Relaxed structures from a DFT study of interstitial C in Al7BN8 (Cm)

They can include metastable forms and reference structures, such as a clean host or a free molecule. Learned potentials proposed many of the starting structures, and made any amorphous part.

A periodic cell (Al105B15CN120, charge +1, atomic moments summing to 0.6 μB), relaxed in r2SCAN:
241
Lattice="9.7746 -9.1373 5.2844 -9.7746 -9.1373 -5.2844 4.8652 -9.1373 -10.5552" pbc="T T T"
Al 0.037 -22.854 -13.137
Al 0.048 -19.786 -13.137
N -1.873 -19.666 -13.081
N -1.867 -16.875 -13.082
Al 0.048 -16.767 -13.147
Al -4.825 -16.731 -13.14
Al 0.061 -13.698 -13.143
N 0.794 -21.323 -12.298
B -2.449 -18.262 -12.276
N 0.638 -18.274 -12.277
N -4.237 -15.227 -12.274
Al -2.399 -15.226 -12.265
N 0.806 -15.237 -12.305
N 2.982 -15.288 -10.764
N 2.962 -21.329 -10.685
N -1.917 -18.271 -10.68
N -1.91 -12.188 -10.677
Al -0.019 -18.279 -10.561
N 3.128 -18.298 -10.551
Al -4.9 -15.224 -10.559
Al 0.099 -15.248 -10.55
Al -0.017 -12.183 -10.557
N 3.119 -24.367 -10.539
Al 0.113 -21.322 -10.538
N -1.764 -15.229 -10.536
N 3.144 -12.194 -10.542
Al 2.459 -13.751 -9.856
Al 2.483 -19.782 -9.651
Al 2.487 -16.817 -9.672
N 5.55 -13.749 -9.692
N 5.479 -25.917 -9.635
Al 2.481 -22.878 -9.646
N 5.483 -22.821 -9.635
N 0.6 -19.774 -9.642
N 5.488 -19.831 -9.634
N 0.61 -16.78 -9.642
N -4.28 -16.72 -9.637
Al -2.405 -16.719 -9.648
N 5.489 -16.731 -9.634
N -4.278 -13.731 -9.638
Al -2.402 -13.738 -9.647
N 0.613 -13.7 -9.643
N 0.605 -10.694 -9.623
Al 2.483 -10.694 -9.631
N 5.478 -10.64 -9.631
N 3.304 -14.141 -8.065
Al 4.947 -22.859 -7.857
Al 0.06 -19.811 -7.864
Al 4.952 -19.812 -7.856
Al 9.839 -19.817 -7.855
Al 4.965 -16.821 -7.862
Al 0.057 -16.743 -7.87
Al 9.85 -16.75 -7.853
Al 5.301 -13.808 -7.892
Al -4.816 -13.691 -7.863
Al 0.062 -13.693 -7.854
Al -4.818 -10.67 -7.863
Al 4.951 -10.651 -7.852
Al 0.026 -10.597 -7.859
N 3.03 -22.965 -7.803
N 7.919 -22.721 -7.797
N 7.924 -19.936 -7.797
N 3.031 -19.706 -7.803
N 3.048 -16.999 -7.82
N -1.847 -16.62 -7.803
N 7.934 -16.642 -7.788
N -1.84 -13.821 -7.802
N 7.871 -13.822 -7.812
C 2.758 -13.023 -7.807
N -6.735 -10.781 -7.811
N 3.027 -10.639 -7.763
N -1.872 -10.521 -7.805
N 3.033 -7.445 -7.799
N 0.648 -21.318 -6.998
Al 2.488 -21.334 -6.98
N 5.706 -21.333 -7.01
B 7.334 -21.331 -6.996
N 10.431 -21.327 -6.983
N 0.818 -18.279 -7.023
B 2.455 -18.332 -7.017
N 5.551 -18.31 -6.986
Al 7.391 -18.299 -6.974
N 10.588 -18.282 -7.007
N 5.755 -15.327 -6.979
B 7.361 -15.316 -6.96
N -4.057 -15.224 -7.022
B -2.434 -15.225 -7.002
N 0.686 -15.218 -7.008
N 10.411 -15.226 -6.993
B -7.312 -12.175 -7.017
N -4.228 -12.181 -7.001
Al -2.391 -12.173 -6.983
N 5.499 -12.215 -7.013
Al 7.374 -12.16 -6.976
N 0.739 -12.1 -6.959
N -4.076 -9.135 -7.017
B -2.449 -9.132 -7
N 0.64 -9.106 -6.985
N 5.699 -9.132 -7.006
Al 2.476 -9.033 -6.952
Al 2.489 -15.492 -6.931
B 2.366 -11.887 -6.85
N 2.977 -18.278 -5.403
N 12.74 -18.283 -5.391
N -1.905 -15.223 -5.406
N 7.872 -15.243 -5.389
N -6.779 -12.166 -5.421
N -1.92 -9.136 -5.408
N 2.975 -6.076 -5.399
N 3.133 -21.319 -5.258
Al 5.008 -21.325 -5.256
Al 0.131 -18.275 -5.263
Al 4.878 -18.288 -5.274
Al -0.009 -15.218 -5.281
N 3.134 -15.224 -5.259
Al 9.769 -15.233 -5.269
Al -4.882 -12.173 -5.287
Al 4.862 -12.172 -5.274
N 8.004 -12.181 -5.256
N 2.952 -12.101 -5.344
N -6.643 -9.133 -5.261
Al -4.767 -9.133 -5.262
Al -0.023 -9.12 -5.271
Al 0.123 -6.082 -5.263
N 8.022 -18.282 -5.248
Al 9.9 -18.28 -5.249
Al 5.017 -15.242 -5.244
N -1.783 -12.178 -5.246
Al 0.078 -12.155 -5.207
N 3.123 -9.105 -5.235
Al 5 -9.125 -5.249
N 0.614 -19.82 -4.364
Al 2.493 -19.832 -4.368
N 5.493 -19.779 -4.355
Al 7.368 -19.77 -4.366
Al -2.384 -16.785 -4.371
N 5.493 -16.788 -4.352
Al 7.378 -16.796 -4.356
N 0.617 -16.718 -4.367
N 10.381 -16.731 -4.35
Al 12.262 -16.718 -4.36
N -4.291 -13.682 -4.361
Al -2.407 -13.674 -4.364
N 0.603 -13.719 -4.363
Al 2.478 -13.717 -4.37
N 5.483 -13.678 -4.37
Al 7.373 -13.676 -4.369
N 10.373 -13.73 -4.355
N -4.284 -10.678 -4.358
Al -2.407 -10.682 -4.363
N 5.49 -10.68 -4.362
Al 7.372 -10.686 -4.362
Al -7.274 -10.623 -4.374
Al -7.279 -7.642 -4.374
N -4.281 -7.584 -4.369
Al -2.401 -7.58 -4.387
N 0.61 -7.627 -4.362
Al 2.489 -7.617 -4.352
N 0.611 -4.535 -4.366
Al 2.491 -4.529 -4.367
Al 2.498 -16.729 -4.341
N 0.593 -10.608 -4.336
Al 2.473 -10.567 -4.311
Al 0.072 -16.761 -2.583
Al 4.958 -16.74 -2.573
Al 9.83 -16.741 -2.574
Al 0.069 -13.694 -2.577
Al 4.952 -13.712 -2.582
Al 9.833 -13.688 -2.578
Al 0.06 -10.665 -2.562
Al 4.959 -10.642 -2.577
Al 0.071 -7.606 -2.59
Al 4.959 -7.622 -2.575
N -1.848 -7.506 -2.554
Al 0.078 -4.581 -2.592
N -1.844 -16.876 -2.525
N 7.914 -16.871 -2.518
N 3.041 -16.624 -2.516
N 3.035 -13.825 -2.532
N -1.849 -13.582 -2.527
N 7.915 -13.577 -2.527
N -1.854 -10.792 -2.524
N 7.919 -10.781 -2.523
N 3.042 -10.519 -2.496
N 3.044 -7.735 -2.515
N -1.841 -4.698 -2.536
N 3.043 -4.439 -2.523
B -2.422 -6.128 -1.765
N 0.661 -18.272 -1.719
Al 2.501 -18.275 -1.702
Al -2.385 -15.227 -1.708
N 0.822 -15.227 -1.741
B 2.451 -15.225 -1.718
N 5.539 -15.222 -1.719
Al 7.38 -15.221 -1.705
N 10.588 -15.214 -1.734
B 12.223 -15.205 -1.721
B -2.435 -12.187 -1.724
N 0.659 -12.181 -1.717
Al 2.5 -12.179 -1.701
N 5.704 -12.179 -1.741
B 7.335 -12.179 -1.722
Al -2.387 -9.145 -1.717
N 0.826 -9.131 -1.732
B 2.459 -9.132 -1.706
N 5.548 -9.132 -1.713
Al 7.388 -9.135 -1.701
N 0.671 -6.095 -1.736
Al 2.509 -6.091 -1.712
Al -2.368 -3.036 -1.729
N 0.831 -3.043 -1.749
N 2.979 -15.225 -0.125
N 7.864 -12.179 -0.125
N 2.987 -9.138 -0.11
Al 0.131 -15.23 0.019
Al 4.878 -15.223 -0.002
N 8.02 -15.225 0.018
Al -0.002 -12.189 0
N 3.141 -12.186 0.022
Al 5.018 -12.183 0.02
Al 9.764 -12.178 0.001
Al 0.139 -9.148 0.02
Al 4.888 -9.139 0.004
N 8.03 -9.134 0.022
Al 0.021 -6.112 -0.027
N 3.159 -6.109 0.009
Al 5.031 -6.1 0.018
Al 0.163 -3.05 0.009
Al 2.499 -13.674 0.913
N 5.503 -13.73 0.918
Al 7.383 -13.735 0.905
Al 2.505 -10.699 0.915
N 5.506 -10.636 0.922
Al 7.387 -10.625 0.907
Al 2.513 -7.586 0.915
N 5.512 -7.643 0.923
Al 2.564 -4.595 0.857
Al 9.855 -10.645 2.697
N 7.938 -10.531 2.754
B 7.351 -9.139 3.563
Al 9.774 -9.138 5.282

A periodic cell (Al42B6CN48, charge +1, atomic moments summing to 0.6 μB), relaxed in r2SCAN:
97
Lattice="9.7657 0 0.0055 4.8829 -9.1373 0.0027 -0.0177 0 -10.5579" pbc="T T T"
N 8.017 -9.136 -10.544
Al 5.012 -6.1 -10.533
N 12.903 -6.081 -10.544
Al 9.902 -3.053 -10.541
N 8.013 -3.042 -10.523
Al 7.311 -1.473 -9.905
Al 12.261 -7.562 -9.674
Al 2.487 -4.603 -9.656
Al 2.546 -1.513 -9.694
N 10.437 -1.501 -9.683
N 5.488 -7.655 -9.632
Al 7.371 -7.661 -9.639
N 10.384 -7.597 -9.636
N 5.496 -4.553 -9.622
Al 7.372 -4.55 -9.627
N 10.366 -4.601 -9.632
N 5.483 -1.551 -9.648
N 8.086 -1.099 -8.202
Al 4.956 -7.593 -7.863
Al 9.83 -7.632 -7.868
Al 4.934 -4.614 -7.855
Al 9.84 -4.587 -7.855
Al 4.96 -1.546 -7.854
Al 10.145 -1.457 -7.889
N 7.932 -7.78 -7.789
N 12.807 -7.381 -7.818
N 3.021 -4.688 -7.805
N 7.916 -4.545 -7.759
N 3.026 -1.428 -7.812
C 8.04 -2.053 -7.353
N 5.753 -9.088 -6.987
B 7.371 -9.107 -6.966
N 5.543 -6.105 -6.982
N 10.587 -6.103 -7.013
B 12.225 -6.061 -7.011
Al 2.513 -3.073 -6.973
N 5.685 -3.108 -6.977
N 10.412 -3.049 -7.002
N 5.561 -0.017 -7.01
Al 12.241 -8.888 -6.947
Al 7.378 -6.169 -6.947
B 7.285 -3.324 -6.823
N 12.747 -6.111 -5.402
N 3.002 -0.029 -5.399
Al 4.877 -6.12 -5.268
Al 9.895 -6.117 -5.251
N 7.831 -3.187 -5.262
N 3.13 -3.072 -5.252
Al 9.744 -3.086 -5.259
Al 0.136 -0.02 -5.254
Al 4.893 -0.029 -5.274
N 8.017 -0.03 -5.279
N 8.019 -6.144 -5.23
Al 5.001 -3.089 -5.218
N 10.391 -7.667 -4.362
Al 12.265 -7.657 -4.357
N 5.501 -7.617 -4.354
Al 2.496 -4.563 -4.363
N 10.387 -4.574 -4.353
Al 2.494 -1.583 -4.369
N 10.373 -1.575 -4.37
N 5.499 -1.526 -4.359
Al 7.373 -1.537 -4.359
Al 7.382 -7.627 -4.35
Al 7.357 -4.705 -4.281
N 5.48 -4.64 -4.327
Al 4.967 -7.637 -2.579
Al 9.843 -7.617 -2.583
Al 4.948 -4.579 -2.558
Al 9.853 -4.604 -2.573
Al 4.967 -1.551 -2.578
Al 9.848 -1.531 -2.585
N 12.813 -7.741 -2.546
N 7.93 -7.512 -2.512
N 7.934 -4.748 -2.476
N 3.038 -4.454 -2.522
N 3.047 -1.668 -2.529
N 7.933 -1.419 -2.532
B 12.239 -9.106 -1.758
N 5.716 -6.11 -1.725
B 7.349 -6.113 -1.697
N 10.437 -6.114 -1.71
Al 12.275 -6.1 -1.707
B 2.466 -3.067 -1.736
N 5.563 -3.063 -1.712
Al 7.404 -3.085 -1.719
N 10.597 -3.063 -1.74
N 0.674 -0.016 -1.736
Al 2.511 -0.019 -1.713
N 5.715 -0.008 -1.748
N 12.768 -9.083 -0.22
N 7.872 -6.107 -0.096
N 3.003 -3.068 -0.139
Al 9.891 -9.123 0.006
Al 9.769 -6.1 0.002
Al 4.891 -3.075 -0.004
Al 0.024 -0.001 -0.026

A periodic cell (Al42B6CN48, charge +1, atomic moments summing to 0.6 μB), relaxed in r2SCAN:
97
Lattice="9.7657 0 0.0055 4.8829 -9.1373 0.0027 -0.0177 0 -10.5579" pbc="T T T"
N 12.862 -6.103 -10.531
N 7.996 -3.055 -10.491
Al 9.872 -3.054 -10.527
N 3.137 -0.018 -10.536
Al 5.013 -0.02 -10.528
Al 9.744 -0.006 -10.55
Al 7.295 -4.606 -9.76
Al 7.36 -7.673 -9.652
N 5.428 -4.592 -9.675
Al 12.203 -4.612 -9.67
Al 2.492 -1.508 -9.666
N 5.475 -7.653 -9.628
N 10.35 -7.6 -9.628
Al 12.227 -7.582 -9.637
N 10.327 -4.61 -9.637
N 5.509 -1.57 -9.613
Al 7.391 -1.558 -9.577
N 10.38 -1.504 -9.639
Al 9.822 -7.665 -7.854
Al 4.922 -7.639 -7.857
Al 4.797 -4.739 -7.937
N 7.781 -4.71 -7.937
Al 9.79 -4.605 -7.869
Al 4.912 -1.551 -7.873
N 7.918 -7.811 -7.799
N 12.77 -7.425 -7.79
N 2.933 -4.722 -7.82
Al 9.977 -1.469 -7.848
N 3.01 -1.442 -7.801
N 8.095 -1.365 -7.699
C 7.004 -3.534 -7.48
N 5.572 -3.256 -7.118
N 5.751 -9.112 -6.975
B 7.352 -9.124 -6.977
Al 7.317 -6.24 -6.964
N 5.489 -6.143 -6.99
N 10.541 -6.116 -7.009
B 12.174 -6.079 -7.016
Al 2.463 -3.079 -6.99
N 10.355 -3.068 -6.995
N 5.548 -0.052 -6.992
Al 12.261 -8.98 -6.905
B 7.794 -2.502 -6.754
N 7.891 -9.114 -5.391
N 12.732 -6.058 -5.382
Al 9.776 -9.133 -5.264
Al 4.869 -6.08 -5.266
N 8.008 -6.053 -5.27
Al 4.999 -3.065 -5.265
N 3.124 -3.033 -5.272
N 7.982 -2.842 -5.288
Al 5.028 -9.104 -5.229
N 12.912 -9.059 -5.196
Al 9.886 -6.081 -5.248
Al 9.863 -2.997 -5.21
Al 7.39 -7.556 -4.352
N 5.527 -4.573 -4.368
Al 2.498 -4.522 -4.353
Al 7.404 -4.548 -4.371
Al 2.534 -1.525 -4.358
N 5.511 -1.51 -4.366
N 5.513 -7.56 -4.346
N 10.379 -7.628 -4.349
Al 12.259 -7.584 -4.317
N 10.381 -4.533 -4.344
N 10.434 -1.496 -4.324
Al 7.389 -1.372 -4.261
Al 4.962 -7.624 -2.577
Al 9.848 -7.604 -2.567
Al 4.98 -4.551 -2.58
Al 9.839 -4.572 -2.565
Al 4.964 -1.539 -2.571
Al 9.869 -1.497 -2.552
N 12.814 -7.727 -2.488
N 7.933 -7.487 -2.525
N 7.93 -4.662 -2.527
N 3.055 -4.435 -2.522
N 3.057 -1.647 -2.516
N 7.945 -1.361 -2.458
N 5.559 -9.123 -1.698
Al 7.398 -9.136 -1.7
B 12.232 -9.136 -1.676
N 5.71 -6.095 -1.75
B 7.338 -6.123 -1.729
N 10.428 -6.086 -1.715
Al 12.267 -6.082 -1.699
B 2.466 -3.045 -1.719
N 5.558 -3.042 -1.705
Al 7.397 -3.024 -1.68
N 10.595 -3.042 -1.724
N 5.717 -0.003 -1.728
N 7.855 -6.135 -0.17
N 2.98 -3.058 -0.125
N 7.864 -0.006 -0.079
Al 4.982 -6.132 -0.012
Al 9.752 -6.112 -0.009
Al 4.878 -3.06 0.003

A periodic cell (Al42B6CN48, charge +4), relaxed in HSE06:
97
Lattice="9.7657 0 0.0055 4.8829 -9.1373 0.0027 -0.0177 0 -10.5579" pbc="T T T"
Al 9.957 -6.094 -10.533
Al 9.93 -3.049 -10.544
Al 5.047 -0.001 -10.547
N 8.044 -6.094 -10.113
Al 7.303 -7.819 -9.729
N 10.487 -7.611 -9.656
Al 12.347 -7.591 -9.665
Al 2.58 -4.597 -9.671
N 10.486 -4.576 -9.656
Al 7.303 -4.37 -9.728
Al 2.465 -1.531 -9.651
N 5.491 -7.658 -9.64
N 5.49 -4.531 -9.641
N 5.471 -1.551 -9.616
Al 7.348 -1.52 -9.649
N 10.354 -1.499 -9.614
C 8.185 -6.095 -8.764
N 8.125 -7.266 -8.08
N 8.127 -4.922 -8.079
Al 10.056 -7.585 -7.884
Al 10.056 -4.602 -7.884
Al 9.801 -1.574 -7.855
Al 4.917 -1.477 -7.858
Al 4.974 -7.623 -7.844
N 12.842 -7.489 -7.789
N 3.075 -4.701 -7.792
Al 4.975 -4.567 -7.844
N 7.867 -1.644 -7.736
N 2.983 -1.407 -7.738
N 10.401 -9.118 -6.994
Al 12.254 -9.076 -6.951
N 5.549 -6.095 -6.98
N 10.687 -6.093 -6.985
B 12.276 -6.091 -6.952
Al 2.488 -3.112 -6.956
N 10.401 -3.07 -6.994
N 5.728 -2.985 -6.978
N 0.846 -0.066 -6.98
Al 7.329 -6.094 -6.806
B 7.177 -2.609 -6.76
B 2.294 -0.441 -6.763
N 12.745 -6.093 -5.384
N 7.825 -2.98 -5.431
N 2.942 -0.071 -5.432
Al 4.853 -6.095 -5.252
Al 9.752 -3.036 -5.277
Al 4.868 -0.015 -5.279
N 12.874 -9.126 -5.241
N 8.034 -6.093 -5.196
Al 9.922 -6.094 -5.249
N 3.109 -3.063 -5.246
Al 4.967 -3.042 -5.215
Al 0.084 -0.009 -5.218
N 10.347 -7.653 -4.361
N 5.49 -7.598 -4.363
Al 7.351 -7.628 -4.399
Al 12.236 -7.641 -4.352
N 5.49 -4.591 -4.364
Al 7.351 -4.559 -4.398
Al 2.47 -4.546 -4.356
N 10.347 -4.535 -4.361
N 5.476 -1.495 -4.35
Al 2.464 -1.617 -4.313
N 10.358 -1.555 -4.348
Al 7.347 -1.435 -4.31
Al 4.927 -7.661 -2.59
Al 9.843 -7.602 -2.583
Al 9.844 -4.586 -2.583
Al 4.928 -4.528 -2.591
Al 4.949 -1.529 -2.571
Al 9.831 -1.522 -2.568
N 12.789 -7.753 -2.515
N 7.887 -7.445 -2.548
N 7.888 -4.744 -2.547
N 3.025 -4.436 -2.521
N 3.034 -1.665 -2.515
N 7.918 -1.389 -2.513
B 7.215 -6.095 -2.21
N 5.762 -6.095 -1.797
N 10.589 -9.134 -1.743
B 12.218 -9.128 -1.722
N 10.42 -6.094 -1.721
Al 12.276 -6.094 -1.715
B 2.452 -3.055 -1.727
N 10.589 -3.053 -1.743
N 5.548 -3.046 -1.715
Al 7.374 -3.025 -1.723
N 0.665 -0.005 -1.718
Al 2.491 -0.027 -1.725
N 2.992 -3.041 -0.136
N 7.873 -0.01 -0.134
Al 5.055 -6.095 -0.006
N 12.965 -6.094 -0.006
Al 4.867 -3.018 -0.018
N 8.057 -2.991 -0.003
N 3.174 -0.061 -0.006
Al 9.749 -0.033 -0.016

A periodic cell (Al42B6CN48, charge +3, net moment 1 μB), relaxed in HSE06:
97
Lattice="9.7657 0 0.0055 4.8829 -9.1373 0.0027 -0.0177 0 -10.5579" pbc="T T T"
N 3.142 -0.036 -10.553
Al 9.919 -9.133 -10.54
Al 9.919 -6.094 -10.499
Al 9.918 -3.055 -10.539
N 8.024 -3.014 -10.549
N 8.047 -6.094 -10.153
Al 7.315 -7.764 -9.694
N 10.51 -7.629 -9.664
Al 12.352 -7.593 -9.662
Al 2.586 -4.596 -9.668
N 10.509 -4.559 -9.664
Al 7.315 -4.425 -9.694
Al 2.462 -1.518 -9.653
N 5.487 -7.661 -9.641
N 5.486 -4.527 -9.641
N 5.467 -1.549 -9.618
Al 7.345 -1.533 -9.65
N 10.35 -1.501 -9.615
C 8.41 -6.095 -8.76
N 8.119 -7.313 -8.047
N 8.12 -4.877 -8.048
Al 10.006 -7.564 -7.901
Al 10.006 -4.624 -7.901
Al 9.799 -1.586 -7.854
Al 4.916 -1.465 -7.857
Al 4.984 -7.623 -7.845
N 12.855 -7.49 -7.786
N 3.089 -4.699 -7.791
Al 4.984 -4.566 -7.845
N 7.865 -1.64 -7.735
N 2.981 -1.41 -7.738
N 10.402 -9.106 -6.999
Al 12.247 -9.066 -6.957
N 5.543 -6.094 -6.978
N 10.702 -6.094 -6.98
B 12.273 -6.092 -6.952
Al 2.481 -3.121 -6.962
N 10.402 -3.083 -6.999
N 5.722 -2.976 -6.976
N 0.84 -0.076 -6.978
Al 7.334 -6.095 -6.868
B 7.176 -2.612 -6.766
B 2.293 -0.438 -6.769
N 12.749 -6.094 -5.374
N 7.822 -2.975 -5.43
N 2.94 -0.075 -5.432
Al 4.857 -6.094 -5.258
Al 9.911 -6.094 -5.262
Al 9.751 -3.043 -5.285
Al 4.868 -0.008 -5.288
N 12.868 -9.125 -5.24
N 8.021 -6.094 -5.224
N 3.102 -3.063 -5.245
Al 4.961 -3.04 -5.219
Al 0.079 -0.011 -5.221
N 5.487 -7.601 -4.365
Al 7.35 -7.622 -4.415
N 10.341 -7.648 -4.358
N 5.486 -4.588 -4.365
Al 7.349 -4.566 -4.415
Al 2.465 -4.548 -4.354
N 10.341 -4.54 -4.358
N 5.47 -1.492 -4.351
Al 12.23 -7.639 -4.35
Al 2.46 -1.613 -4.313
N 10.352 -1.559 -4.349
Al 7.343 -1.437 -4.31
Al 4.925 -7.66 -2.592
Al 9.843 -7.594 -2.575
N 7.885 -7.443 -2.559
N 7.885 -4.745 -2.558
Al 9.842 -4.594 -2.575
Al 4.925 -4.529 -2.592
Al 4.946 -1.527 -2.57
Al 9.829 -1.524 -2.567
N 12.788 -7.753 -2.514
N 3.022 -4.436 -2.519
N 3.031 -1.654 -2.513
N 7.914 -1.397 -2.511
B 7.216 -6.095 -2.208
N 5.757 -6.094 -1.804
N 10.585 -9.136 -1.741
B 12.216 -9.134 -1.714
N 10.419 -6.094 -1.705
Al 12.269 -6.094 -1.702
B 2.45 -3.053 -1.719
N 10.585 -3.052 -1.741
N 5.545 -3.046 -1.719
Al 7.372 -3.038 -1.713
N 0.662 -0.005 -1.722
Al 2.489 -0.012 -1.716
N 2.997 -3.031 -0.14
N 7.88 -0.02 -0.138
Al 5.068 -6.095 -0.001
N 12.978 -6.094 -0.004
Al 4.873 -3.021 -0.015
Al 9.755 -0.031 -0.013

A periodic cell (Al42B6CN48, charge +2), relaxed in HSE06:
97
Lattice="9.7657 0 0.0055 4.8829 -9.1373 0.0027 -0.0177 0 -10.5579" pbc="T T T"
Al 4.97 -6.128 -10.498
Al 9.741 -6.117 -10.545
N 12.87 -6.115 -10.53
Al 9.844 -3.057 -10.498
N 3.105 -0.024 -10.503
Al 4.988 -0.017 -10.53
Al 9.723 -0.019 -10.54
Al 2.457 -4.62 -9.657
N 5.467 -7.674 -9.617
Al 7.342 -7.713 -9.565
N 10.355 -7.609 -9.635
Al 12.232 -7.615 -9.638
N 5.458 -4.56 -9.65
Al 7.333 -4.57 -9.634
N 10.345 -4.607 -9.647
N 5.478 -1.572 -9.648
Al 7.354 -1.559 -9.627
Al 2.455 -1.467 -9.569
N 10.343 -1.514 -9.615
Al 4.937 -4.593 -7.863
Al 9.829 -4.579 -7.857
Al 4.943 -1.523 -7.86
N 7.914 -7.795 -7.758
Al 9.833 -7.651 -7.85
Al 4.931 -7.629 -7.847
N 12.782 -7.512 -7.822
N 3.021 -4.707 -7.827
N 7.907 -4.46 -7.813
N 7.9 -1.665 -7.818
Al 9.817 -1.546 -7.839
N 3.026 -1.395 -7.771
B 12.214 -6.153 -7.039
N 5.551 -6.108 -7.014
Al 7.388 -6.136 -7.013
N 10.576 -6.115 -7.022
Al 2.487 -3.055 -7.004
N 5.702 -3.056 -7.03
N 10.417 -3.062 -7.002
B 7.331 -3.012 -7.048
N 0.815 -0.018 -7.005
B 2.442 -0.02 -6.974
N 5.533 -0.022 -6.988
Al 7.368 -0.012 -6.992
N 12.76 -6.177 -5.517
N 7.865 -2.989 -5.497
N 2.958 -0.018 -5.373
Al 4.878 -6.14 -5.314
N 8.011 -6.097 -5.251
Al 9.904 -6.094 -5.253
Al 9.776 -3.057 -5.286
N 3.134 -3.046 -5.275
Al 4.988 -3.031 -5.284
Al 0.12 -0.02 -5.262
Al 4.857 -0.005 -5.28
N 8.01 -0.011 -5.272
Al 7.285 -4.532 -4.715
Al 2.577 -4.641 -4.577
Al 12.246 -7.666 -4.386
Al 7.356 -7.603 -4.361
N 5.482 -4.607 -4.39
N 10.458 -4.541 -4.399
Al 2.469 -1.582 -4.361
N 5.469 -1.507 -4.351
Al 7.35 -1.477 -4.399
N 5.481 -7.606 -4.349
N 10.36 -7.645 -4.35
N 10.36 -1.568 -4.338
N 8.076 -4.175 -2.861
N 2.99 -4.838 -2.753
Al 4.921 -7.684 -2.587
Al 9.842 -7.613 -2.574
Al 4.872 -4.647 -2.617
Al 10.778 -4.511 -2.595
Al 4.932 -1.539 -2.581
Al 9.8 -1.494 -2.585
N 12.781 -7.859 -2.526
N 7.904 -7.572 -2.482
N 7.893 -1.34 -2.539
N 3.021 -1.651 -2.45
C 7.846 -5.159 -2.265
N 5.488 -3.106 -1.752
Al 12.295 -6.297 -1.683
N 5.675 -6.176 -1.703
N 10.418 -6.082 -1.71
N 10.673 -2.921 -1.652
N 0.645 -0.021 -1.702
Al 2.472 -0.009 -1.651
N 5.689 -0.021 -1.734
B 7.331 -0.008 -1.748
Al 7.27 -2.779 -1.629
B 7.255 -6.402 -1.538
B 2.375 -2.619 -1.462
N 2.97 -2.99 -0.115
N 7.846 -0.028 -0.134
N 7.835 -6.19 -0.047
Al 4.871 -3.061 0.003
N 7.987 -3.077 -0.003

A periodic cell (Al42B6CN48, charge +1, net moment 1 μB), relaxed in HSE06:
97
Lattice="9.7657 0 0.0055 4.8829 -9.1373 0.0027 -0.0177 0 -10.5579" pbc="T T T"
Al 9.741 -6.099 -10.551
Al 5.017 -6.112 -10.529
N 12.904 -6.11 -10.531
N 7.98 -3.057 -10.533
N 3.114 -0.008 -10.495
Al 4.992 -0.008 -10.53
Al 2.411 -1.559 -9.765
Al 12.259 -7.599 -9.662
Al 2.477 -4.628 -9.655
Al 7.32 -1.567 -9.672
N 10.309 -1.547 -9.673
N 5.507 -7.662 -9.613
Al 7.39 -7.652 -9.575
N 10.379 -7.595 -9.638
N 5.467 -4.554 -9.631
N 10.357 -4.609 -9.624
Al 7.344 -4.536 -9.639
N 5.443 -1.565 -9.639
Al 4.913 -7.643 -7.872
Al 4.94 -4.619 -7.856
Al 9.805 -4.596 -7.853
N 2.891 -1.658 -7.936
Al 9.68 -1.697 -7.935
Al 4.908 -1.56 -7.871
Al 9.98 -7.56 -7.846
N 12.774 -7.528 -7.792
N 3.034 -4.77 -7.799
N 7.884 -4.373 -7.789
N 7.815 -1.681 -7.813
N 8.095 -7.457 -7.692
C 2.121 -0.487 -7.485
N 0.7 -0.217 -7.125
N 5.549 -6.143 -6.992
N 10.64 -6.067 -6.973
B 12.238 -6.08 -6.976
Al 2.433 -3.196 -6.968
N 5.664 -3.07 -7.012
N 10.372 -3.101 -6.988
B 7.292 -3.032 -7.018
N 5.472 -0.023 -6.997
Al 7.346 -0.034 -6.987
Al 7.378 -5.931 -6.905
B 7.795 -8.592 -6.754
N 12.77 -6.068 -5.394
N 7.845 -3.012 -5.39
N 12.891 -9.125 -5.266
N 7.98 -8.929 -5.291
Al 4.89 -6.086 -5.269
N 3.126 -3.006 -5.273
Al 5.006 -3.035 -5.252
Al 9.749 -3.035 -5.265
Al 0.12 -0.02 -5.269
Al 9.862 -9.087 -5.21
Al 9.914 -6.058 -5.228
N 8.029 -6.01 -5.198
N 5.509 -7.6 -4.366
Al 12.301 -7.617 -4.352
N 5.494 -4.582 -4.351
Al 2.507 -4.508 -4.354
Al 2.521 -1.504 -4.373
N 10.408 -1.529 -4.365
N 10.433 -7.587 -4.323
Al 7.388 -7.459 -4.26
Al 7.375 -4.538 -4.319
N 10.394 -4.515 -4.343
N 5.496 -1.486 -4.346
Al 7.381 -1.475 -4.35
Al 4.964 -7.631 -2.571
Al 9.869 -7.589 -2.551
Al 4.965 -4.558 -2.568
Al 9.845 -4.58 -2.573
Al 4.956 -1.527 -2.566
Al 9.863 -1.506 -2.576
N 12.82 -7.744 -2.508
N 7.942 -7.447 -2.456
N 7.928 -4.687 -2.487
N 3.047 -4.436 -2.525
N 3.044 -1.623 -2.527
N 7.935 -1.384 -2.515
N 5.56 -9.134 -1.706
Al 7.398 -9.115 -1.68
N 10.601 -9.134 -1.725
N 5.722 -6.095 -1.729
B 7.35 -6.09 -1.68
N 10.443 -6.078 -1.695
Al 12.282 -6.09 -1.697
B 2.457 -3.076 -1.733
N 10.598 -3.05 -1.747
N 5.547 -3.041 -1.716
Al 7.384 -3.037 -1.7
B 7.35 0 -1.717
N 2.968 -3.088 -0.178
N 7.86 -6.098 -0.085
N 7.859 -0.012 -0.128
Al 4.866 -3.067 -0.012
Al 9.868 -3.087 -0.011
Al 9.759 -0.015 0.004
